Relaxed structures: P63/mmc Re(0001) on R-3c Al2O3(0001)

3 cells of Re(0001) on 1 of Al2O3(0001), with [01-10] along [1-210]; the film is strained by −0.3% and −0.3% in the plane and +0.3% along its normal. The learned potential PET-MAD placed the film on the substrate, for up to three pairs of terminations. DFT then relaxed up to 6 Å on each side of the interface, with the rest of the substrate held and the rest of the film rigid, and the same atoms of each slab alone.

The interface (Al16O24Re18), relaxed in r2SCAN+rVV10:
58
Lattice="4.7491 0 0 -2.3745 4.1128 0 0 0 43.2" pbc="T T F"
Al 0.001 2.742 7.21
O 3.249 0.062 7.402
O 0.804 1.268 7.403
O 3.071 2.781 7.402
Al 2.375 1.37 8.285
Al 0 0 8.549
O 1.637 0.089 9.549
O 1.634 2.649 9.549
O 3.853 1.371 9.55
Al 0 2.741 10.424
Al 2.374 1.371 10.881
O 0.727 1.482 11.726
O -1.454 2.742 11.726
O 0.727 4.001 11.726
Al 0 0 12.564
Al 0 2.742 13.047
O 1.454 0 13.885
O -0.727 1.26 13.885
O 1.647 2.853 13.885
Al 2.374 1.371 14.723
Al 0 0 15.206
O 3.102 0.111 16.044
O 0.92 1.371 16.044
O 3.102 2.631 16.044
Al 0 2.742 16.882
Al 2.374 1.371 17.364
O -0.727 1.482 18.203
O 1.454 2.742 18.203
O -0.727 4.001 18.203
Al 0 0 19.037
Al 0 2.742 19.52
O 3.276 0.005 20.376
O 0.741 1.273 20.376
O 3.107 2.834 20.376
Al 2.375 1.371 21.358
Al 0 0 21.622
O 1.566 0.105 22.52
O 3.875 1.303 22.52
O 1.683 2.704 22.52
Al 0 2.742 22.944
Re 1.562 0.046 24.995
Re 3.934 1.335 24.99
Re 1.634 2.742 24.995
Re 0.004 0.008 27.088
Re 2.38 1.378 27.087
Re 0.006 2.752 27.057
Re -0.79 1.372 29.404
Re 1.579 2.741 29.402
Re -0.79 4.108 29.403
Re 2.365 1.354 31.552
Re -0.009 2.725 31.552
Re 2.365 4.096 31.552
Re 3.946 1.357 33.816
Re 1.571 2.728 33.816
Re -0.804 4.099 33.816
Re 2.363 1.357 35.943
Re -0.012 2.728 35.943
Re 2.363 4.099 35.943

The strained slab of P63/mmc Re(0001) alone (Re18), relaxed in r2SCAN+rVV10:
18
Lattice="4.7491 0 0 -2.3745 4.1128 0 0 0 25.6" pbc="T T F"
Re 1.603 0.026 7.338
Re -0.771 1.397 7.338
Re 1.603 2.768 7.338
Re 0.022 0.028 9.429
Re 2.396 1.399 9.429
Re 0.022 2.77 9.429
Re 1.595 0.01 11.749
Re -0.78 1.381 11.749
Re 1.595 2.752 11.749
Re 2.379 1.369 13.91
Re 0.005 2.74 13.91
Re -2.37 4.111 13.91
Re 1.585 0.001 16.174
Re -0.79 1.372 16.174
Re 1.585 2.743 16.174
Re 0.002 0.001 18.302
Re 2.377 1.372 18.302
Re 0.002 2.743 18.302
